Relaxed structures: amorphous Ta31Te69 oxide

A learned potential made each cell by melting and quenching, and DFT then relaxed it at 0 K.

A cell of the glass, with its volume free (O69Ta10Te22), relaxed in r2SCAN+rVV10:
101
Lattice="11.7003 0 0 0 11.7003 0 0 0 11.7003" pbc="T T T"
Te 9.35 8.639 0.016
Ta 6.775 1.4 0.373
O 7.892 6.397 0.393
O 3.435 7.256 0.583
O 3.191 10.007 0.571
Te 4.166 5.571 0.98
O 10.76 3.228 1.081
O 1.496 3.8 1.199
O 10.281 7.204 1.165
O 8.45 0.854 1.407
O 10.096 10.049 1.402
Te 1.575 11.146 1.37
O 7.038 3.027 1.617
Te 9.378 5.598 1.623
O 5.746 6.193 1.766
O 7.333 9.882 1.871
O 2.736 0.512 2.244
O 11.601 0.572 2.156
O 5.821 0.787 2.228
Te 5.57 10.608 2.233
Ta 9.84 11.627 2.25
Te 0.357 3.722 2.712
O 11.124 5.369 2.762
O 1.318 9.767 2.758
O 8.246 6.233 3.063
Te 7.232 2.515 3.405
O 9.232 2.814 3.622
Ta 6.356 6.178 3.603
O 4.024 2.872 3.708
O 4.371 5.679 3.724
O 6.338 8.041 3.691
Te 7.952 9.291 3.726
O 1.843 4.762 3.867
O 9.185 11.021 3.91
O 6.634 4.179 3.991
O 3.794 10.209 4.113
O 6.479 10.573 4.055
Ta 2.107 9.772 4.476
Te 3.437 4.403 4.758
Te 3.964 1.307 4.922
O 11.339 1.651 5.02
O 1.611 11.481 5.196
O 2.649 8.073 5.303
Te 9.831 2.695 5.51
O 10.967 4.238 5.638
O 0.339 8.989 5.592
O 8.579 4.639 5.7
O 6.289 6.233 5.67
O 5.568 1.983 5.774
O 7.708 9.02 5.758
O 2.691 2.23 5.921
Te 1.296 7.081 6.274
O 10.229 7.262 6.333
Te 6.104 9.782 6.39
Te 0.716 0.728 6.596
Te 10.407 9.331 6.552
O 6.966 11.433 6.596
O 10.94 11.27 6.744
Te 6.982 4.853 6.757
Ta 10.098 5.466 6.977
O 2.861 5.982 7.042
O 4.323 0.094 7.169
Ta 6.205 1.259 7.57
O 8.227 5.923 7.798
O 1.534 8.08 7.837
O 1.796 11.082 7.845
O 11.651 5.728 7.948
Te 4.222 7.008 7.932
O 7.836 2.054 7.98
O 9.818 3.708 7.975
O 6.44 9.269 8.21
O 5.269 5.475 8.279
O 4.98 2.558 8.358
O 10.914 9.158 8.384
Te 3.288 0.019 8.775
Te 1.614 3.814 8.768
O 6.037 0.181 9.135
O 1.476 1.998 9.053
O 4.002 10.043 9.398
Ta 8.873 3.019 9.492
O 7.011 3.98 9.484
O 3.509 7.121 9.625
Te 0.253 8.016 9.562
Ta 5.135 3.759 9.84
O 3.19 4.063 9.794
Ta 6.38 10.171 9.997
O 9.32 7.369 10.054
Te 7.857 6.144 10.219
O 10.433 2.284 10.301
O 0.568 4.235 10.347
O 1.694 9.011 10.282
O 8.14 9.998 10.314
O 9.136 4.712 10.431
O 7.894 1.734 10.656
O 5.479 8.753 10.948
Ta 3.517 8.726 10.959
O 11.014 9.102 10.952
O 5.159 5.303 11.113
O 5.357 2.48 11.211
Te 0.284 2.652 11.459
O 6.066 11.341 11.694

A cell of the glass, with its volume free (O69Ta10Te22), relaxed in r2SCAN+rVV10:
101
Lattice="11.4951 0 0 0 11.4951 0 0 0 11.4951" pbc="T T T"
O 3.959 7.333 0.093
O 2.454 10.117 0.068
O 11.17 10.721 0.09
O 9.21 1.063 0.153
Te 10.076 4.762 0.221
O 0.545 1.758 0.465
Te 8.458 7.902 0.581
O 5.876 5.285 0.728
O 4.179 0.799 0.801
O 0.522 4.404 0.759
O 0.536 8.202 1.103
Te 5.426 8.535 1.164
O 7.02 0.517 1.264
O 5.752 3.029 1.459
O 8.301 6.108 1.568
O 9.374 3.776 1.745
Ta 7.313 4.344 1.819
Te 3.469 5.994 2.005
Te 5.512 1.277 2.053
O 7.174 8.541 2.059
O 4.984 7.136 2.479
O 2.424 7.387 2.818
O 0.517 10.241 2.819
O 5.005 9.895 2.879
O 7.642 2.737 3.059
Ta 0.645 8.15 3.068
Te 9.792 10.397 3.072
O 10.093 8.555 3.245
O 3.511 4.735 3.416
Te 9.454 2.382 3.518
O 6.837 5.226 3.503
O 11.46 6.418 3.604
Te 2.407 2.879 3.843
O 0.767 3.857 3.925
O 8.057 10.2 4.099
Te 7.563 6.889 4.155
O 1.291 1.311 4.405
O 3.044 10.822 4.428
Te 4.233 9.307 4.468
O 9.72 3.873 4.615
Ta 1.079 10.903 4.623
O 1.238 8.86 4.735
O 10.544 11.013 4.678
Te 7.03 0.033 4.979
O 8.678 1.388 5.016
Te 0.193 5.283 5.13
O 6.103 7.572 5.064
O 1.966 5.754 5.494
O 5.539 10.238 5.529
O 3.085 3.083 5.555
O 8.184 5.989 5.789
Te 8.087 4.08 6.27
O 4.447 5.707 6.473
O 0.825 10.769 6.546
O 7.57 11.096 6.71
Ta 2.95 4.717 6.94
O 0.915 3.991 7.106
O 4.438 8.38 7.092
O 3.412 10.86 7.293
O 5.122 1.331 7.379
O 9.541 4.473 7.392
Te 5.767 6.951 7.352
Te 9.161 0.707 7.48
O 11.264 8.29 7.529
Te 3.212 1.239 7.62
O 7.846 2.138 7.553
Te 1.383 9.303 7.665
O 6.787 4.334 7.75
O 3.911 3.34 8.021
Te 5.29 9.93 7.995
O 10.495 2.101 8.118
O 2.453 5.879 8.302
O 6.61 8.548 8.323
Ta 6.005 2.689 8.53
Ta 11.111 3.84 8.487
Te 9.951 7.326 8.814
O 11.043 5.775 9.089
O 4.869 6.563 9.099
O 0.947 10.307 9.201
O 8.76 11.49 9.197
O 4.029 9.586 9.473
O 3.401 0.953 9.565
O 1.219 3.214 9.587
O 6.681 1.525 9.817
O 1.772 7.918 9.936
O 5.517 3.835 9.995
Ta 3.142 6.633 9.982
O 10.67 8.404 10.173
O 10.25 3.466 10.344
O 8.771 6.734 10.359
Te 6.596 5.364 10.459
Te 10.864 0.902 10.749
O 5.783 10.844 10.742
Ta 3.882 11.05 10.762
Ta 7.615 0.061 10.874
O 2.662 5.089 10.886
Ta 0.765 9.221 11.013
O 8.184 9.838 11.242
O 7.957 4.198 11.327
O 6.655 7.63 11.341
Te 1.805 3.316 11.368

A cell of the glass, with its volume free (O69Ta10Te22), relaxed in r2SCAN+rVV10:
101
Lattice="11.4047 0 0 0 11.4047 0 0 0 11.4047" pbc="T T T"
Ta 6.955 0.545 0.132
O 6.931 4.291 0.117
O 5.779 8 0.279
O 0.287 2.895 0.424
O 5.112 0.984 0.472
O 4.425 4.766 0.717
Te 0.133 5.535 0.67
Ta 9.661 10.206 0.783
O 1.958 0.895 1.011
Te 4.324 6.82 1.007
O 0.538 7.328 0.994
O 3.587 8.994 1.192
O 10.441 0.596 1.279
O 8.94 6.304 1.291
O 7.543 1.982 1.471
O 7.935 10.816 1.47
Te 5.955 4.254 1.752
Te 0.528 1.597 1.942
O 1.417 4.764 2.014
O 6.05 6.157 2.075
O 10.312 9.299 2.256
O 1.512 9.853 2.425
Te 3.465 10.394 2.44
O 10.006 2.933 2.628
O 5.579 10.019 2.648
O 4.436 2.6 2.678
Ta 0.542 8.303 2.775
O 7.872 8.267 2.825
Te 8.592 1.83 3.065
O 1.9 7.039 3.323
Te 8.6 6.558 3.357
O 10.444 6.836 3.418
Te 7.082 9.816 3.699
Te 1.717 5.157 3.877
O 1.981 3.076 4.05
O 7.717 3.226 4.045
O 3.619 5.077 4.01
O 3.399 9.611 4.184
O 10.393 0.029 4.441
Te 3.814 2.622 4.408
O 3.388 0.766 4.467
O 0.334 8.735 4.647
O 6.308 8.76 5.058
Te 5.154 6.121 5.329
O 8.083 6.854 5.357
O 6.058 4.484 5.578
Ta 10.756 10.003 5.614
O 9.045 9.278 5.667
O 1.186 11.126 5.704
O 6.52 1.524 5.81
Te 11.141 1.557 5.807
Ta 3.07 10.691 5.799
Ta 7.654 3.294 6.048
O 9.235 2.145 6.065
O 5.018 10.762 6.379
Te 7.558 8.171 6.649
O 2.758 8.993 6.621
O 3.783 5.923 6.653
Te 1.511 7.491 6.745
O 8.847 4.602 6.777
O 10.507 0.126 7.004
O 5.956 6.868 6.964
O 0.15 8.795 7.205
O 2.989 0.653 7.333
Te 5.831 0.723 7.371
O 0.762 2.149 7.371
O 11.284 6.09 7.6
O 6.873 3.013 7.811
O 7.434 11.053 7.774
O 8.61 7.05 8.092
Ta 9.638 5.51 8.285
O 2.318 7.169 8.416
Ta 4.477 6.515 8.554
Te 9.073 0.276 8.677
Ta 1.734 1.001 8.684
O 9.728 9.877 8.685
O 1.208 10.549 8.84
Te 1.679 4.598 8.945
O 5.268 8.316 8.88
O 3.512 4.908 9.107
O 5.898 5.442 9.161
O 10.933 3.979 9.385
O 8.444 4.392 9.446
Te 0.025 9.184 9.383
O 2.056 2.807 9.566
Ta 6.645 3.699 9.645
O 11.205 1.181 9.68
O 4.905 2.854 9.919
O 3.174 0.686 10.007
O 7.255 1.836 10.18
O 10.024 6.415 10.239
Te 10.306 2.603 10.53
O 3.828 7.066 10.527
Te 4.754 9.208 10.503
O 6.282 10.382 10.551
O 8.755 11.333 10.598
O 1.482 5.387 10.724
Te 8.338 6.909 11.021
O 11.22 10.077 11.034
Te 3.664 2.106 11.173
O 8.9 8.672 11.256

A cell of the glass, with its volume free (O69Ta10Te22), relaxed in r2SCAN+rVV10:
101
Lattice="11.578 0 0 0 11.578 0 0 0 11.578" pbc="T T T"
O 1.261 5.732 0.025
O 4.934 2.207 0.33
O 5.828 9.656 0.565
O 7.661 1.141 0.87
O 3.337 10.727 1.047
O 9.995 9.487 1.118
O 1.484 3.365 1.261
O 7.178 3.621 1.259
O 3.554 7.765 1.263
Te 9.119 4.071 1.424
O 7.685 7.857 1.425
Te 5.706 7.619 1.539
Te 2.196 9.021 1.504
O 9.986 0.617 1.735
Te 1.741 5.188 1.733
Te 11.282 10.871 1.701
Te 5.112 11.003 1.692
O 5.442 5.524 1.879
O 0.954 0.904 2.429
Te 2.453 1.933 2.381
O 1.164 7.54 2.406
O 7.892 10.615 2.425
O 8.495 5.417 2.5
Ta 8.796 8.867 2.547
O 0.099 5.218 2.671
Ta 8.259 0.915 2.883
O 8.894 2.741 2.952
O 10.044 7.489 3.126
Te 6.478 4.6 3.165
O 4.979 9.888 3.189
O 2.362 9.645 3.306
O 6.479 1.202 3.468
O 4.961 3.334 3.64
O 3.575 0.693 3.741
O 10.293 10.035 3.69
Ta 0.056 6.882 3.849
O 1.906 3.025 3.916
O 6.447 6.611 3.914
O 7.872 8.769 4.296
O 8.937 0.493 4.629
Te 3.693 6.754 4.674
Ta 3.609 10.336 4.695
Ta 5.052 1.681 4.788
O 1.863 6.421 4.784
O 10.93 5.556 5.184
O 3.948 8.539 5.402
Te 9.673 10.514 5.412
Te 7.134 7.404 5.518
O 11.423 8.005 5.492
O 4.998 11.375 5.504
O 11.366 2.951 5.604
Te 9.757 3.83 5.703
Te 1.895 3.244 5.846
O 3.734 2.556 5.87
O 7.025 5.372 6.043
O 8.909 7.107 6.014
O 2.235 10.699 5.957
O 11.184 11.439 6.002
O 6.458 2.167 6.075
O 4.156 5.806 6.179
O 1.558 1.66 6.788
O 9.113 2.296 6.847
Ta 10.696 6.816 6.764
O 7.792 11.384 7.12
Ta 1.079 11.459 7.295
O 9.961 4.899 7.361
Te 5.877 4.857 7.475
Te 7.513 1.591 7.56
O 0.718 6.493 7.789
O 0.406 9.706 8.04
Te 6.129 9.94 8.049
O 5.918 6.662 8.125
O 9.964 7.884 8.272
O 5.19 11.532 8.276
O 7.468 4.422 8.535
O 2.524 11.404 8.607
O 11.461 0.683 8.763
O 4.328 2.357 9.131
O 4.919 8.874 9.137
O 2.017 4.364 9.219
Ta 9.226 4.51 9.395
Te 10.85 9.117 9.409
O 7.47 9.819 9.446
O 9.594 2.755 9.586
O 4.712 4.987 9.557
Ta 1.096 6.079 9.628
O 10.924 5.326 9.734
O 2.903 6.974 9.705
Ta 4.743 6.998 9.665
Te 3.741 0.564 9.805
O 9.258 0.265 10.163
O 0.442 7.916 10.202
O 6.512 0.478 10.426
Te 10.934 1.22 10.442
Te 3.353 3.581 10.356
O 2.338 1.812 10.49
O 8.645 4.931 11.119
Te 7.83 10.867 11.085
Te 6.661 2.362 11.309
O 5.682 7.07 11.293
O 0.094 11.182 11.353

A cell of the glass, with its volume free (O69Ta10Te22), relaxed in r2SCAN+rVV10:
101
Lattice="11.6548 0 0 0 11.6548 0 0 0 11.6548" pbc="T T T"
O 4.481 7.388 0.311
Ta 9.669 11.636 0.442
O 0.653 7.011 0.639
O 5.414 2.688 0.821
O 0.051 3.5 0.824
O 2.358 0.25 1.047
O 8.169 10.788 1.12
O 9.666 6.039 1.188
O 9.548 1.659 1.622
Ta 10.051 4.154 1.7
O 6.257 8.861 1.703
O 10.941 10.722 1.705
O 4.864 0.202 1.908
Te 5.249 7.122 1.975
O 4.183 5.276 2.098
Te 11.203 7.146 2.158
O 7.155 1.262 2.489
Te 5.438 1.953 2.536
O 8.338 3.912 2.659
Te 2.493 4.895 2.814
O 11.271 5.367 2.811
Te 7.37 9.928 2.821
O 8.959 8.951 2.932
O 2.987 3.058 3.019
O 3.853 7.949 2.976
Te 3.499 10.639 2.983
O 1.185 7.479 3.314
Te 8.877 1.873 3.44
O 10.577 3.064 3.364
Te 10.74 10.239 3.495
Te 1.38 1.798 3.638
O 3.053 0.651 3.819
O 0.652 11.36 3.826
O 9.41 11.55 3.855
O 4.955 10.463 4.142
Te 7.586 5.058 4.484
O 2.953 5.743 4.473
O 6.792 8.582 4.536
O 1.076 3.516 4.604
Ta 2.616 7.653 4.603
O 2.399 9.716 4.64
O 6.857 3.358 4.821
O 9.355 4.855 5.068
Ta 10.927 3.722 5.381
O 1.392 1.315 5.568
O 10.291 2.026 5.613
O 4.239 7.991 5.653
O 0.237 5.522 5.772
Te 5.617 9.278 5.811
Ta 1.519 11.078 5.806
O 11.259 10.754 6.047
Te 3.878 2.168 6.174
O 1.472 7.823 6.192
O 7.046 5.285 6.371
O 3.508 11.593 6.402
O 5.707 1.728 6.551
O 4.517 3.965 6.555
Ta 6.429 3.539 6.974
Te 0.036 6.877 6.989
Te 9.628 11.53 6.986
O 6.484 8.052 7.172
O 10.776 3.889 7.393
O 8.175 2.758 7.489
O 1.574 10.743 7.681
O 3.138 1.962 7.931
O 10.494 1.056 8.119
O 7.699 11.625 8.084
O 9.964 10.049 8.243
O 1.068 6.154 8.377
Ta 3.401 11.423 8.352
Te 9.665 3.023 8.647
Te 6.296 7.026 8.724
O 5.919 3.979 8.755
O 3.821 9.617 8.783
O 5.101 0.267 8.996
O 8.747 4.802 9.029
O 4.432 6.843 9.027
Te 2.55 3.992 9.125
O 11.495 8.237 9.44
Te 11.39 10.12 9.531
O 1.049 2.904 9.678
Te 7.034 0.045 9.807
O 6.153 8.484 9.929
O 2.491 0.254 10.023
O 6.808 1.947 10.17
Ta 4.121 8.457 10.312
O 3.815 3.324 10.38
O 10.808 5.786 10.375
Ta 0.833 6.72 10.352
O 2.305 7.987 10.389
O 8.826 0.567 10.509
O 2.026 5.211 10.532
Ta 5.777 3.454 10.627
Te 8.911 5.652 10.742
O 10.262 10.034 11.009
O 11.325 1.018 11.234
O 6.639 4.961 11.154
Te 3.779 0.253 11.502
Te 1.045 2.184 11.534
O 4.09 10.04 11.49
O 9.173 3.965 11.589

A cell of the glass, with its volume free (O69Ta10Te22), relaxed in r2SCAN+rVV10:
101
Lattice="11.4923 0 0 0 11.4923 0 0 0 11.4923" pbc="T T T"
O 5.025 1.368 0.08
Te 5.951 10.421 0.126
Ta 8.222 4.706 0.269
Te 11.085 10.672 0.302
Te 4.349 4.898 0.403
O 6.56 3.757 0.456
O 2.393 4.703 0.491
Ta 3.385 8.306 0.567
O 11.443 5.867 1.08
O 10.583 9.004 1.087
O 9.489 3.606 1.182
O 7.29 9.339 1.237
O 7.73 1.54 1.251
O 4.325 10.04 1.336
O 4.225 3.333 1.543
Ta 5.946 2.228 1.575
O 1.902 7.855 1.571
Ta 9.582 1.787 1.716
Te 1.897 1.903 1.839
O 4.618 7.385 1.914
O 9.706 11.251 1.899
O 7.925 5.466 2.012
Ta 8.905 9.44 2.13
O 0.091 1.537 2.208
O 5.575 0.576 2.538
Te 0.289 6.923 2.591
O 9.159 7.668 2.642
O 2.786 0.515 2.778
O 1.84 3.104 3.314
O 6.219 3.142 3.282
O 1.732 5.914 3.313
Ta 4.37 10.859 3.331
O 9.239 2.157 3.505
O 10.497 5.659 3.546
O 5.595 9.375 3.583
Ta 8.6 6.104 3.668
Te 4.95 7.518 3.778
O 4.33 5.357 3.957
O 6.703 6.842 3.971
O 8.6 9.889 3.988
O 2.996 9.596 4.127
O 0.267 10.015 4.098
Ta 2.601 4.507 4.314
O 8.568 4.429 4.77
Te 10.115 3.279 4.864
Te 5.694 3.858 4.927
Te 1.554 8.767 4.982
O 4.864 0.065 5.069
O 3.931 3.19 5.137
O 1.179 1.043 5.328
O 8.993 7.299 5.275
Te 8.242 8.972 5.648
Te 11.184 11.153 5.63
O 6.3 2.267 5.872
O 1.677 4.722 5.869
O 9.514 1.887 6.007
O 2.905 7.822 6.286
O 1.087 9.945 6.433
O 9.759 9.585 6.538
Te 5.446 0.593 6.785
O 10.536 4.074 6.797
Te 1.439 1.755 7.096
O 7.39 0.558 7.224
Te 0.019 5.631 7.21
O 5.709 10.119 7.193
Te 8.124 2.347 7.492
O 0.099 0.493 7.601
O 2.945 0.823 7.595
O 7.576 5.343 7.876
Te 3.069 7.229 8.092
O 5.056 7.246 8.118
O 7.307 8.043 8.315
O 10.058 6.175 8.386
O 0.951 4.879 8.623
Te 5.912 4.705 8.677
O 1.311 8.151 8.72
O 3.608 9.009 8.665
Ta 5.674 9.042 8.738
O 6.474 2.883 8.813
O 9.088 1.484 8.9
Ta 8.427 6.653 9.166
Te 1.766 9.954 9.207
Te 9.062 10.134 9.256
O 9.365 8.36 9.682
O 7.149 10.139 9.731
Te 10.533 2.658 9.805
O 4.76 11.028 9.765
Te 4.032 1.333 9.906
O 11.371 10.133 9.916
O 9.075 3.806 10.13
O 4.383 4.131 10.184
O 6.791 5.603 10.17
O 2.37 0.944 10.581
O 3.414 6.913 10.838
O 5.304 8.789 10.811
Te 0.983 5.488 10.941
O 8.907 6.321 11.024
O 2.253 9.524 10.994
O 0.215 3.8 11.057
O 9.258 10.684 11.081
O 10.417 1.499 11.289
